Relaxed point defects in K2SrCu2Ge2Se6 (C2)

Each is one defect in a periodic cell, named by the atoms that it adds and removes. Nearby atoms may have rearranged, and its site needn't be the most stable one. Unless it was free, the lattice is the bulk crystal's, which may come from another functional.

One Ge vacancy (Cu8Ge7K8Se24Sr4, charge +2), loosely relaxed in r2SCAN+rVV10:
51
Lattice="-5.8333 -6.0211 8.637 -5.8333 6.0211 8.637 -8.0639 -6.0211 -8.5671" pbc="T T T"
Se -8.126 -6.106 -7.115
K -9.372 -4.202 -4.359
Se -8.206 -6.156 -1.953
Se -8.19 -2.19 -1.95
Se -11.604 -8.034 -1.948
Se -11.58 -4.136 -1.829
Cu -7.049 -4.176 -1.367
Ge -10.444 -6.105 -1.169
Sr -3.737 -2.051 -0.081
Sr -13.877 -7.961 0.117
Sr -10.371 -1.94 0.118
Ge -6.748 -0.132 1.175
Ge -10.457 -6.035 1.271
Cu -13.99 -4.117 1.395
Cu -6.947 -4.125 1.46
Se -12.44 -10.229 1.784
Se -9.252 -4.142 1.999
Se -12.836 -2.152 1.982
Se -9.406 -8.023 2.088
Se -12.698 -5.955 2.096
Se -5.832 -2.115 2.078
Se -8.925 0.057 2.104
K -11.839 -8.278 4.293
K -4.733 -4.036 4.371
K -11.688 -3.921 4.395
K -8.153 2.146 4.437
K -15.067 -2.316 4.456
K -8.136 -2.235 4.452
Se -10.733 -6.184 6.396
Se -7.11 -0.043 6.646
Se -10.514 -2.028 6.689
Se -10.584 1.776 6.708
Se -17.738 -6.015 6.835
Se -14.148 -4.289 6.876
Se -6.973 3.866 6.964
Cu -5.796 1.812 7.288
Ge -12.895 -6.253 7.38
Cu -9.943 -4.224 7.369
Se -7.473 -4.233 7.394
Cu -16.469 -4.08 7.364
Ge -9.352 -0.098 7.468
Sr -12.816 -2.171 8.735
Cu -8.855 -3.601 9.401
Cu -15.98 -4.092 9.936
Ge -9.352 -0.031 9.912
Se -11.038 -4.344 10.265
Se -8.222 1.962 10.545
Se -11.599 -0.074 10.69
Se -8.102 -1.873 10.793
K -10.578 -2.226 12.975
Ge -11.865 -0.111 16.21

One Ge vacancy (Cu8Ge7K8Se24Sr4, charge -2), relaxed in r2SCAN+rVV10:
51
Lattice="-5.8333 -6.0211 8.637 -5.8333 6.0211 8.637 -8.0639 -6.0211 -8.5671" pbc="T T T"
K -9.215 -4.159 -4.47
Se -8.136 -6.092 -1.975
Se -8.093 -2.075 -1.953
Se -11.481 -8.072 -1.94
Se -11.587 -4.206 -1.925
Cu -6.98 -4.088 -1.434
Ge -10.394 -6.106 -1.199
Sr -3.471 -2.097 -0.107
Sr -10.427 -2.091 0.122
Ge -10.425 -6.132 1.256
Ge -6.934 -0.092 1.252
Cu -13.863 -4.073 1.392
Cu -6.931 -4.094 1.451
Se -2.096 0.023 1.5
Se -12.764 -10.377 1.722
Se -12.95 -1.954 1.706
Se -9.326 -8.125 1.964
Se -12.686 -6.068 2.008
Se -9.221 -4.234 2.039
Se -5.807 -2.083 1.968
Se -9.141 -0.029 2.132
K -15.148 -1.966 4.134
K -11.716 -8.288 4.201
K -11.721 -3.816 4.212
K -4.672 -4.161 4.486
K -7.997 -2.259 4.462
K -8.018 2.203 4.457
Se -10.582 -6.052 6.522
Se -10.519 1.773 6.624
Se -14.01 -4.198 6.673
Se -10.395 -2.112 6.701
Se -7.04 -0.036 6.657
Se -6.946 -4.355 6.921
Se -6.778 4.067 6.955
Se -17.625 -6.017 7.14
Cu -9.252 -4.16 7.214
Cu -16.297 -4.12 7.339
Cu -5.841 1.956 7.259
Ge -12.791 -6.111 7.4
Ge -9.301 -0.115 7.409
Sr -5.837 -2.16 8.612
Sr -12.778 -2.148 8.65
Ge -5.826 5.954 8.606
Cu -9.283 -4.111 9.949
Ge -9.333 -0.082 9.863
Cu -16.289 -4.148 10.062
Se -11.561 -4.197 10.634
Se -8.251 -2.05 10.613
Se -11.593 -0.068 10.636
Se -8.125 1.818 10.573
K -10.422 -1.975 13.161

One Ge vacancy (Cu8Ge7K8Se24Sr4, charge -4), loosely relaxed in r2SCAN+rVV10:
51
Lattice="-5.8333 -6.0211 8.637 -5.8333 6.0211 8.637 -8.0639 -6.0211 -8.5671" pbc="T T T"
K -9.135 -4.09 -4.465
Se -8.14 -6.09 -1.975
Se -11.469 -8.111 -1.892
Se -11.603 -4.231 -1.938
Se -8.099 -2.103 -1.894
Cu -6.962 -4.107 -1.384
Ge -10.402 -6.116 -1.197
Sr -3.292 -1.983 -0.031
Sr -10.628 -1.984 0.069
Ge -10.412 -6.105 1.253
Ge -6.965 -0.119 1.25
Cu -6.942 -4.093 1.45
Cu -13.806 -4.176 1.46
Se -2.233 0.079 1.763
Se -9.258 -4.13 1.928
Se -12.943 -2.078 1.897
Se -5.792 -2.089 1.945
Se -12.599 -10.317 1.96
Se -12.678 -6.186 1.975
Se -9.192 -7.981 2.057
Se -9.19 -0.022 2.067
K -11.673 -3.924 4.206
K -15.188 -1.945 4.156
K -11.636 -8.255 4.279
K -4.696 -4.112 4.433
K -8.062 -2.198 4.399
K -8.105 2.06 4.47
Se -10.546 -6.052 6.58
Se -7.051 -4.289 6.639
Se -10.463 -2.026 6.649
Se -13.917 -4.198 6.665
Se -7.028 -0.118 6.73
Se -10.488 1.852 6.746
Se -6.836 3.956 6.725
Se -17.484 -6.012 6.791
Cu -9.307 -4.06 7.168
Cu -5.862 1.905 7.235
Cu -16.206 -4.135 7.298
Ge -12.769 -6.142 7.413
Ge -9.302 -0.098 7.434
Sr -5.844 -2.412 8.632
Sr -12.78 -2.144 8.634
Ge -9.332 -0.077 9.878
Cu -9.426 -4.112 10.04
Cu -16.181 -3.97 10.162
Se -8.287 -2.078 10.576
Se -11.605 -0.068 10.627
Se -8.097 1.802 10.579
Se -11.7 -4.174 10.654
K -10.439 -2.032 13.089
Ge -11.664 -0.092 17.088

One Ge vacancy (Cu8Ge7K8Se24Sr4, charge +1, atomic moments summing to 0.7 μB), loosely relaxed in r2SCAN+rVV10:
51
Lattice="-5.8333 -6.0211 8.637 -5.8333 6.0211 8.637 -8.0639 -6.0211 -8.5671" pbc="T T T"
K -9.281 -4.229 -4.538
Se -11.503 -7.995 -2.038
Se -8.162 -6.131 -1.986
Se -11.532 -4.147 -2.019
Se -8.298 -2.203 -1.944
Cu -7.023 -4.126 -1.429
Ge -10.411 -6.052 -1.2
Sr -3.504 -2.042 -0.051
Sr -13.738 -8.131 0.028
Sr -10.597 -1.938 0.143
Cu -14.485 -4.981 0.956
Ge -6.921 -0.15 1.153
Ge -10.462 -6.045 1.267
Cu -7.016 -4.13 1.516
Se -13.164 -3.002 1.456
Se -13.63 -0.47 1.532
Se -12.594 -10.124 1.91
Se -9.316 -4.094 1.997
Se -5.859 -2.122 1.954
Se -9.266 -7.937 2.091
Se -12.694 -6.181 2.135
Se -9.098 0.093 2.108
K -11.73 -8.327 4.347
K -14.944 -2.262 4.303
K -4.895 -4.002 4.434
K -11.62 -3.947 4.353
K -8.036 -2.037 4.477
K -8.025 2.131 4.453
Se -10.739 -6.238 6.465
Se -14.044 -4.27 6.723
Se -10.543 1.835 6.717
Se -6.906 4.126 6.705
Se -17.626 -5.876 6.824
Se -10.201 -2.135 6.937
Se -7.012 0.3 7.185
Ge -12.957 -6.293 7.349
Se -7.464 -4.291 7.307
Cu -16.308 -3.981 7.331
Ge -9.362 0.012 7.642
Cu -5.534 2.427 7.628
Cu -10.229 -4.646 8.043
Sr -12.828 -2.171 8.666
Cu -8.818 -2.916 8.814
Ge -9.538 0.006 10.064
Se -11.169 -4.41 10.218
Cu -16.155 -3.944 10.16
Se -8.135 -1.822 10.712
Se -8.359 1.916 10.736
Se -11.786 -0.127 10.786
K -10.425 -2.1 13.017
Ge -11.73 -0.024 16.339

One Ge vacancy (Cu8Ge7K8Se24Sr4, charge -1, atomic moments summing to 0.8 μB), relaxed in r2SCAN+rVV10:
51
Lattice="-5.8333 -6.0211 8.637 -5.8333 6.0211 8.637 -8.0639 -6.0211 -8.5671" pbc="T T T"
K -9.227 -4.162 -4.462
Se -8.134 -6.093 -1.98
Se -8.083 -2.076 -1.962
Se -11.488 -8.069 -1.945
Se -11.553 -4.191 -1.935
Cu -6.976 -4.091 -1.437
Ge -10.387 -6.109 -1.205
Sr -3.536 -2.103 -0.11
Sr -10.37 -2.075 0.117
Ge -13.881 -0.093 0.064
Ge -10.431 -6.115 1.243
Ge -6.922 -0.083 1.256
Cu -13.929 -4.056 1.371
Cu -6.936 -4.1 1.454
Se -2.092 0.004 1.475
Se -12.948 -1.966 1.678
Se -12.76 -10.432 1.76
Se -9.361 -8.128 1.947
Se -12.7 -6.027 1.984
Se -9.226 -4.234 2.047
Se -5.823 -2.082 1.976
Se -9.131 -0.005 2.141
K -15.154 -1.971 4.147
K -11.731 -8.264 4.2
K -11.718 -3.81 4.231
K -8.016 2.216 4.439
K -4.664 -4.147 4.467
K -7.994 -2.229 4.452
Se -10.602 -6.042 6.514
Se -10.52 1.752 6.602
Se -14.022 -4.202 6.673
Se -10.355 -2.13 6.725
Se -7.018 0.002 6.68
Se -6.963 -4.419 6.893
Se -6.785 4.065 6.988
Se -17.647 -6.012 7.159
Cu -9.24 -4.192 7.226
Cu -16.304 -4.118 7.349
Cu -5.788 1.973 7.295
Ge -12.808 -6.109 7.407
Ge -9.29 -0.107 7.42
Sr -5.823 -2.189 8.611
Sr -12.78 -2.15 8.65
Cu -9.247 -4.101 9.929
Ge -9.341 -0.089 9.868
Cu -16.309 -4.16 10.057
Se -11.525 -4.201 10.626
Se -8.227 -2.043 10.609
Se -11.596 -0.072 10.639
Se -8.17 1.829 10.583
K -10.411 -1.973 13.151

One Ge vacancy (Cu8Ge7K8Se24Sr4, charge -3, atomic moments summing to 0.7 μB), relaxed in r2SCAN+rVV10:
51
Lattice="-5.8333 -6.0211 8.637 -5.8333 6.0211 8.637 -8.0639 -6.0211 -8.5671" pbc="T T T"
K -9.203 -4.139 -4.461
Se -8.135 -6.088 -1.98
Se -11.466 -8.092 -1.92
Se -11.598 -4.218 -1.927
Se -8.107 -2.086 -1.929
Cu -6.968 -4.09 -1.437
Ge -10.395 -6.109 -1.205
Sr -3.385 -2.049 -0.089
Sr -10.52 -2.049 0.103
Ge -10.42 -6.122 1.246
Ge -6.941 -0.105 1.251
Cu -13.852 -4.105 1.418
Cu -6.936 -4.092 1.451
Se -2.178 0.039 1.628
Se -12.702 -10.331 1.839
Se -12.934 -2.013 1.823
Se -9.279 -8.07 1.997
Se -12.684 -6.114 1.979
Se -9.236 -4.194 1.99
Se -5.794 -2.087 1.954
Se -9.152 -0.041 2.113
K -15.164 -1.967 4.147
K -11.7 -8.279 4.223
K -11.69 -3.872 4.203
K -8.033 -2.248 4.438
K -4.689 -4.138 4.479
K -8.043 2.151 4.457
Se -10.573 -6.065 6.537
Se -13.936 -4.19 6.658
Se -10.443 -2.068 6.674
Se -7.044 -0.087 6.677
Se -10.5 1.812 6.667
Se -7.011 -4.317 6.803
Se -6.794 3.997 6.848
Se -17.547 -5.987 7.014
Cu -9.299 -4.115 7.188
Cu -16.213 -4.114 7.325
Cu -5.857 1.911 7.251
Ge -12.782 -6.13 7.405
Ge -9.308 -0.11 7.412
Sr -5.84 -2.261 8.61
Sr -12.782 -2.139 8.647
Ge -5.828 5.956 8.605
Ge -9.33 -0.079 9.863
Cu -9.339 -4.101 9.966
Cu -16.242 -4.098 10.104
Se -11.619 -4.183 10.637
Se -8.261 -2.058 10.596
Se -11.593 -0.063 10.633
Se -8.123 1.816 10.573
K -10.408 -1.977 13.148

One Se vacancy (Cu8Ge8K8Se23Sr4, charge +2), relaxed in r2SCAN+rVV10:
51
Lattice="-5.8333 -6.0211 8.637 -5.8333 6.0211 8.637 -8.0639 -6.0211 -8.5671" pbc="T T T"
Ge -8.032 -6.049 -7.362
K -9.176 -4.025 -4.289
Se -11.666 -4.44 -2.129
Se -8.151 -6.122 -1.975
Se -8.104 -2.144 -1.79
Se -11.486 -8.251 -1.575
Cu -6.966 -4.168 -1.356
Ge -10.37 -6.153 -1.147
Sr -10.705 -2.367 -0.092
Sr -3.393 -2.204 0.034
Cu -10.982 -9.12 0.647
Ge -6.531 -0.12 1.139
Ge -10.39 -5.996 1.294
Cu -6.895 -4.089 1.391
Cu -13.882 -4.007 1.481
Se -2.237 -0.028 1.949
Se -12.592 -10.221 2.019
Se -9.389 -8.019 2.024
Se -12.662 -5.965 1.994
Se -9.189 -4.062 1.992
Se -5.808 -2.088 2.084
Se -12.805 -1.99 2.092
K -11.696 -8.131 4.367
K -11.582 -3.978 4.384
K -4.608 -4.027 4.408
K -8.12 -2.187 4.429
K -15.16 -2.122 4.398
K -8.212 2.078 4.361
Se -7.076 -0.04 6.636
Se -17.452 -6.184 6.657
Se -7 -4.237 6.68
Se -10.515 1.779 6.717
Se -6.883 3.906 6.745
Se -10.491 -6.122 6.753
Se -13.897 -4.214 6.757
Se -10.395 -2.12 6.795
Cu -16.178 -4.31 7.131
Cu -9.277 -4.147 7.283
Cu -5.808 1.875 7.271
Ge -12.797 -6.181 7.367
Ge -9.304 -0.116 7.463
Sr -12.799 -2.053 8.719
Sr -6.006 -2.077 8.705
Ge -9.331 -0.063 9.908
Cu -9.208 -4.054 10.051
Se -11.544 -4.195 10.665
Se -8.265 -2.019 10.735
Se -11.577 -0.014 10.693
Se -8.101 1.804 10.681
K -10.541 -2.162 12.987
Ge -11.63 -0.112 16.051

One Se vacancy (Cu8Ge8K8Se23Sr4, charge -2), relaxed in r2SCAN+rVV10:
51
Lattice="-5.8333 -6.0211 8.637 -5.8333 6.0211 8.637 -8.0639 -6.0211 -8.5671" pbc="T T T"
K -9.166 -3.965 -4.363
Se -8.187 -6.14 -2.052
Se -11.59 -8.125 -1.857
Se -8.172 -2.124 -1.841
Se -11.737 -4.292 -1.62
Cu -7.014 -4.157 -1.403
Ge -10.383 -6.197 -1.132
Sr -3.34 -2.03 -0.008
Sr -10.608 -1.988 0.123
Sr -13.973 -8.096 0.193
Cu -12.967 -4.564 0.396
Ge -10.283 -6.226 1.324
Ge -6.907 -0.163 1.255
Cu -6.983 -4.143 1.509
Ge -13.734 -0.549 1.532
Se -12.669 -10.181 1.924
Se -9.303 -4.149 1.997
Se -5.785 -2.151 1.958
Se -2.226 0.015 2.02
Se -12.503 -6.149 2.104
Se -9.165 -0.093 2.062
K -11.765 -3.891 4.308
K -15.315 -2.241 4.28
K -11.567 -8.299 4.356
K -4.924 -4.172 4.405
K -8.049 -2.139 4.428
K -8.164 1.916 4.391
Se -7.137 4.247 6.278
Se -10.611 -6.066 6.606
Se -17.599 -6.105 6.693
Se -14.073 -4.262 6.749
Se -10.405 -2.009 6.653
Se -7.139 0.007 6.746
Se -10.533 1.835 6.769
Se -7.088 -4.149 6.872
Cu -16.385 -4.167 7.335
Cu -9.424 -4.091 7.266
Ge -12.835 -6.169 7.443
Cu -6.644 2.253 7.429
Ge -9.358 -0.057 7.694
Sr -12.711 -2.142 8.617
Se -6.656 2.742 9.839
Cu -16.213 -4.11 10.141
Cu -9.229 -4.025 10.064
Ge -9.33 0.284 10.2
Se -11.556 -4.249 10.59
Se -14.98 -2.138 10.687
Se -8.285 -1.934 10.668
Se -11.735 -0.152 10.666
K -10.488 -2.259 12.989
Ge -11.776 -0.133 16.232

One Se vacancy (Cu8Ge8K8Se23Sr4, charge -4), loosely relaxed in r2SCAN+rVV10:
51
Lattice="-5.8333 -6.0211 8.637 -5.8333 6.0211 8.637 -8.0639 -6.0211 -8.5671" pbc="T T T"
K -9.353 -3.974 -4.244
Se -8.129 -6.164 -2.054
Se -8.022 -2.066 -2.027
Se -11.558 -8.12 -1.889
Se -11.58 -4.193 -1.531
Cu -7.005 -4.138 -1.45
Ge -10.328 -6.199 -1.132
Sr -3.372 -1.844 -0.117
Sr -10.109 -1.882 0.229
Cu -12.929 -4.415 0.391
Ge -7.128 -0.312 1.241
Ge -10.253 -6.335 1.319
Cu -6.86 -4.198 1.52
Ge -13.829 -0.368 1.659
Se -5.66 -2.221 1.931
Se -13.026 -10.03 1.983
Se -9.159 -4.317 1.996
Se -2.377 0.07 2.017
Se -12.449 -6.013 2.114
Se -10.255 -0.481 2.882
K -11.677 -3.366 4.07
K -15.341 -2.227 4.191
K -11.569 -8.255 4.322
K -8.273 1.774 4.285
K -4.872 -4.297 4.39
K -7.999 -2.184 4.399
Se -7.066 4.297 6.246
Se -10.427 -5.928 6.283
Se -13.924 -4.256 6.529
Se -7.124 0.049 6.666
Se -17.484 -6.151 6.809
Se -10.319 -2.004 6.824
Se -10.506 1.88 6.811
Se -6.93 -4.088 6.893
Cu -16.23 -4.158 7.098
Cu -9.274 -4.085 7.273
Ge -12.581 -6.127 7.373
Cu -6.673 2.282 7.386
Ge -9.306 0.005 7.746
Sr -12.738 -2.285 8.618
Sr -5.91 -1.88 8.735
Se -6.801 2.647 9.781
Cu -9.344 -3.953 10.033
Ge -9.3 0.28 10.282
Se -15.16 -2.444 10.516
Cu -16.549 -4.408 10.559
Se -11.657 -4.36 10.58
Se -11.716 -0.277 10.627
Se -8.255 -1.939 10.682
K -10.513 -2.349 12.948
Ge -11.707 -0.116 16.289

One Se vacancy (Cu8Ge8K8Se23Sr4, charge +1, atomic moments summing to 0.6 μB), relaxed in r2SCAN+rVV10:
51
Lattice="-5.8333 -6.0211 8.637 -5.8333 6.0211 8.637 -8.0639 -6.0211 -8.5671" pbc="T T T"
Ge -8.016 -6.064 -7.379
K -9.161 -3.999 -4.263
Se -11.632 -4.388 -2.07
Se -8.131 -6.123 -1.956
Se -8.052 -2.115 -1.829
Se -11.468 -8.26 -1.585
Cu -6.953 -4.146 -1.348
Ge -10.356 -6.153 -1.147
Sr -10.569 -2.29 -0.09
Sr -3.49 -2.112 0.038
Cu -10.973 -9.138 0.632
Ge -10.392 -6.007 1.291
Ge -7.02 -0.12 1.405
Cu -6.871 -4.05 1.46
Cu -13.881 -4.009 1.465
Se -12.587 -10.226 2.011
Se -9.386 -8.03 2.013
Se -12.67 -5.977 1.985
Se -9.185 -4.085 2.003
Se -2.203 -0.023 1.98
Se -5.795 -2.059 2.089
Se -12.766 -2.006 2.054
K -8.188 2.027 4.304
K -11.68 -8.103 4.375
K -11.586 -3.994 4.389
K -4.624 -4.013 4.369
K -15.101 -2.158 4.403
K -8.102 -2.164 4.393
Se -17.467 -6.198 6.616
Se -7.055 -0.038 6.634
Se -10.515 -6.094 6.718
Se -13.879 -4.253 6.743
Se -6.998 -4.234 6.677
Se -10.497 1.793 6.7
Se -10.371 -2.108 6.774
Se -6.918 3.9 6.754
Cu -16.159 -4.341 7.117
Cu -9.284 -4.155 7.293
Cu -5.801 1.889 7.267
Ge -9.292 -0.102 7.447
Ge -12.759 -6.178 7.558
Sr -12.778 -2.128 8.709
Sr -6 -2.086 8.699
Ge -9.324 -0.064 9.891
Cu -9.218 -4.077 10.04
Se -11.54 -4.239 10.618
Se -8.109 1.831 10.628
Se -8.263 -2.027 10.72
Se -11.574 -0.026 10.655
K -10.59 -2.207 12.946
Ge -11.637 -0.125 16.031

One Se vacancy (Cu8Ge8K8Se23Sr4, charge -1, atomic moments summing to 0.7 μB), relaxed in r2SCAN+rVV10:
51
Lattice="-5.8333 -6.0211 8.637 -5.8333 6.0211 8.637 -8.0639 -6.0211 -8.5671" pbc="T T T"
K -9.25 -3.963 -4.327
Se -8.179 -6.128 -2.031
Se -8.13 -2.119 -1.874
Se -11.589 -8.153 -1.844
Se -11.715 -4.329 -1.653
Cu -6.996 -4.156 -1.386
Ge -10.376 -6.229 -1.121
Sr -3.352 -2.157 0.029
Sr -10.526 -2.065 0.082
Cu -12.891 -4.618 0.403
Ge -10.299 -6.266 1.331
Se -14.384 -3.045 1.341
Ge -6.939 -0.164 1.256
Ge -13.966 -0.402 1.377
Cu -6.993 -4.152 1.522
Se -12.69 -10.296 2.003
Se -9.311 -4.201 2.017
Se -5.812 -2.149 1.954
Se -9.204 -0.118 2.048
Se -2.375 0.074 1.962
Se -12.536 -6.235 2.093
K -11.743 -3.97 4.313
K -15.283 -2.149 4.329
K -11.539 -8.296 4.385
K -4.837 -4.126 4.385
K -8.042 -2.08 4.413
K -8.156 1.861 4.407
Se -7.178 4.223 6.293
Se -10.388 -2.013 6.647
Se -17.611 -6.123 6.726
Se -10.576 -6.097 6.672
Se -14.048 -4.251 6.742
Se -10.528 1.815 6.743
Se -7.098 -4.116 6.75
Se -7.105 0.064 6.873
Cu -9.424 -4.091 7.242
Cu -16.359 -4.189 7.298
Ge -12.821 -6.159 7.449
Cu -6.551 2.31 7.517
Ge -9.374 -0.065 7.693
Sr -12.695 -2.121 8.633
Sr -5.916 -2.158 8.754
Cu -9.343 -3.925 10.039
Cu -16.256 -4.138 10.126
Ge -9.323 0.305 10.163
Se -11.634 -4.238 10.626
Se -15.006 -2.193 10.673
Se -8.287 -1.902 10.659
Se -11.692 -0.127 10.693
K -10.511 -2.241 12.986
Ge -11.83 -0.086 16.106

One interstitial Sr atom (Cu8Ge8K8Se24Sr5, charge +2), loosely relaxed in r2SCAN+rVV10:
53
Lattice="-5.8333 -6.0211 8.637 -5.8333 6.0211 8.637 -8.0639 -6.0211 -8.5671" pbc="T T T"
Ge -8.085 -6.113 -7.452
K -9.246 -4.079 -4.262
Se -8.077 -2.052 -1.929
Se -11.46 -8.122 -1.763
Se -8.162 -6.034 -1.811
Se -11.613 -4.245 -1.846
Cu -6.981 -4.049 -1.31
Ge -10.406 -6.121 -1.075
Sr -3.476 -2.133 -0.069
Sr -10.403 -2.12 0.045
Ge -6.883 -0.096 1.178
Ge -10.516 -6.094 1.366
Cu -13.919 -4.144 1.412
Cu -6.997 -4.129 1.545
Se -2.27 -0.005 1.838
Se -12.86 -2.088 1.883
Se -5.856 -2.103 1.92
Se -9.158 -0.029 1.892
Se -12.711 -10.257 1.953
Se -12.752 -6.08 2.118
Se -9.359 -8.063 2.154
Se -9.301 -4.17 2.182
K -11.79 -8.308 4.343
Sr -8.127 -6.131 4.339
K -4.465 -3.842 4.313
K -8.135 -1.913 4.339
K -8.129 1.808 4.34
K -11.788 -3.844 4.365
K -15.083 -2.029 4.372
Se -10.497 -6.082 6.51
Se -6.944 -4.177 6.491
Se -6.899 3.979 6.528
Se -17.394 -6.086 6.626
Se -13.959 -4.173 6.724
Se -10.544 1.766 6.684
Se -10.392 -2.127 6.78
Se -7.095 -0.032 6.778
Cu -9.243 -4.153 7.137
Cu -5.853 1.921 7.215
Cu -16.231 -4.154 7.346
Ge -12.778 -6.106 7.369
Ge -9.366 -0.112 7.503
Sr -5.854 -2.113 8.631
Sr -12.79 -2.126 8.739
Ge -9.304 -0.08 9.947
Cu -9.273 -4.025 9.989
Cu -16.237 -4.099 10.097
Se -11.548 -4.23 10.625
Se -8.168 -2.038 10.625
Se -8.131 1.861 10.585
Se -11.588 -0.051 10.798
K -10.301 -2.283 12.977
Ge -11.564 -0.078 15.947

One interstitial Cu atom (Cu9Ge8K8Se24Sr4, charge -1), relaxed in r2SCAN+rVV10:
53
Lattice="-5.8333 -6.0211 8.637 -5.8333 6.0211 8.637 -8.0639 -6.0211 -8.5671" pbc="T T T"
K -9.213 -3.976 -4.187
Se -7.503 -6.005 -2.351
Se -11.591 -8.154 -1.969
Se -11.7 -4.243 -1.932
Se -7.969 -2.105 -1.86
Cu -6.59 -4 -1.443
Ge -10.541 -6.184 -1.032
Cu -8.492 -5.14 -0.378
Sr -10.477 -2.146 -0.018
Sr -3.465 -2.019 0.085
Sr -13.752 -8.036 0.194
Cu -6.779 -4.126 1.191
Ge -6.955 -0.098 1.219
Ge -13.895 -0.15 1.299
Ge -10.915 -6.221 1.434
Se -9.232 -4.355 1.741
Cu -13.957 -4.193 1.843
Se -12.695 -10.294 2.025
Se -9.44 -8.089 2.032
Se -12.8 -2.149 2.026
Se -5.877 -2.072 2.009
Se -9.209 -0.101 1.991
Se -2.232 -0.031 2.06
Se -13.012 -6.181 2.696
K -8.029 1.966 4.248
K -4.736 -4.043 4.339
K -8.173 -2.237 4.319
K -11.569 -3.918 4.441
K -11.528 -8.357 4.463
K -15.061 -2.072 4.453
Se -7.025 4.011 6.632
Se -17.485 -6.115 6.67
Se -10.505 -6.066 6.657
Se -14.02 -4.217 6.726
Se -6.961 -0.125 6.661
Se -10.131 1.895 6.735
Se -6.968 -4.155 6.813
Se -10.341 -2.11 6.805
Cu -5.936 1.974 7.071
Cu -16.326 -4.129 7.279
Cu -9.266 -4.148 7.299
Ge -12.766 -6.104 7.421
Ge -9.192 -0.138 7.466
Sr -12.915 -2.016 8.596
Ge -9.283 -0.119 9.904
Cu -9.287 -4.109 10.049
Cu -16.235 -4.138 10.107
Se -11.603 -4.17 10.523
Se -8.182 -2.093 10.63
Se -11.542 -0.098 10.638
Se -8.226 1.859 10.669
K -10.491 -2.198 12.953
Ge -11.661 -0.119 16.053

One interstitial Cu atom (Cu9Ge8K8Se24Sr4, charge -3), loosely relaxed in r2SCAN+rVV10:
53
Lattice="-5.8333 -6.0211 8.637 -5.8333 6.0211 8.637 -8.0639 -6.0211 -8.5671" pbc="T T T"
K -9.075 -3.874 -4.302
Se -7.853 -6.241 -2.739
Se -11.39 -4.244 -2.034
Se -11.332 -8.015 -1.901
Se -7.784 -2.276 -1.526
Cu -6.621 -4.874 -1.258
Ge -9.889 -6.061 -1.215
Sr -3.511 -2.294 -0.021
Sr -10.463 -2.15 0.037
Sr -13.531 -8 0.206
Cu -6.908 -3.16 0.523
Cu -8.534 -5.158 0.597
Se -6.27 -5.411 1.141
Ge -13.927 -0.184 1.272
Ge -6.903 0.128 1.283
Ge -11.083 -6.067 1.39
Cu -13.982 -4.26 1.846
Se -12.85 -2.193 1.947
Se -2.299 -0.165 1.922
Se -12.652 -10.368 2.015
Se -9.183 0.019 1.962
Se -9.473 -7.952 2.085
Se -5.805 -1.774 2.125
Se -9.801 -4.115 2.264
Se -13.12 -6.232 2.849
K -4.839 -4.147 4.177
K -15.242 -2.295 4.246
K -7.996 2.018 4.274
K -8.244 -2.098 4.371
K -11.518 -8.374 4.532
K -11.783 -3.865 4.607
Se -10.218 1.607 6.569
Se -17.46 -6.09 6.666
Se -10.465 -6.117 6.692
Se -14.07 -4.349 6.712
Se -6.924 -4.17 6.745
Se -6.85 3.872 6.658
Se -6.919 -0.155 6.764
Se -10.332 -2.144 6.866
Cu -5.65 1.828 7.089
Cu -9.227 -4.175 7.279
Cu -16.348 -4.096 7.322
Ge -12.709 -6.118 7.501
Ge -9.161 -0.212 7.748
Sr -13.077 -1.978 8.461
Cu -9.285 -4.183 10.026
Cu -16.198 -4.002 10.113
Ge -9.467 -0.383 10.267
Se -7.928 -2.337 10.439
Se -11.588 -3.9 10.479
Se -8.262 1.76 10.623
K -10.26 -2.227 12.929
Ge -11.643 -0.132 16.034

One interstitial Cu atom (Cu9Ge8K8Se24Sr4, charge -2, atomic moments summing to 0.7 μB), relaxed in r2SCAN+rVV10:
53
Lattice="-5.8333 -6.0211 8.637 -5.8333 6.0211 8.637 -8.0639 -6.0211 -8.5671" pbc="T T T"
K -9.1 -3.873 -4.295
Se -7.821 -6.233 -2.703
Se -11.385 -4.226 -2.032
Se -11.329 -8.018 -1.855
Se -7.724 -2.378 -1.427
Ge -9.901 -6.054 -1.217
Cu -6.556 -4.964 -1.143
Sr -3.493 -2.204 -0.047
Sr -10.459 -2.141 0.061
Sr -13.615 -8.013 0.214
Cu -8.497 -5.158 0.539
Cu -6.801 -3.241 0.627
Ge -13.928 -0.197 1.291
Ge -6.885 0.109 1.299
Ge -11.045 -6.091 1.36
Cu -14.065 -4.287 1.856
Se -12.891 -2.235 1.94
Se -12.676 -10.362 2.017
Se -2.293 -0.13 1.956
Se -9.166 0.013 1.98
Se -9.487 -7.97 2.088
Se -5.744 -1.769 2.155
Se -9.72 -4.157 2.255
Se -13.135 -6.235 2.786
K -4.807 -4.016 4.313
K -15.233 -2.278 4.279
K -8.225 -2.147 4.33
K -7.997 2.043 4.251
K -11.573 -8.359 4.509
K -11.788 -3.883 4.563
Se -10.234 1.649 6.553
Se -17.468 -6.07 6.693
Se -10.487 -6.106 6.659
Se -14.073 -4.439 6.671
Se -6.864 -0.147 6.656
Se -6.859 3.881 6.657
Se -6.948 -4.173 6.79
Se -10.338 -2.141 6.83
Cu -5.64 1.854 7.057
Cu -9.251 -4.174 7.279
Cu -16.315 -4.09 7.352
Ge -12.707 -6.172 7.524
Ge -9.111 -0.197 7.529
Sr -13.138 -2.067 8.447
Se -12.062 0.47 9.911
Cu -9.247 -4.154 10.031
Ge -9.45 -0.229 9.973
Cu -16.219 -4.025 10.124
Se -11.573 -3.909 10.459
Se -8.081 -2.197 10.534
Se -8.34 1.811 10.631
K -10.338 -2.146 12.926
Ge -11.647 -0.135 16.059
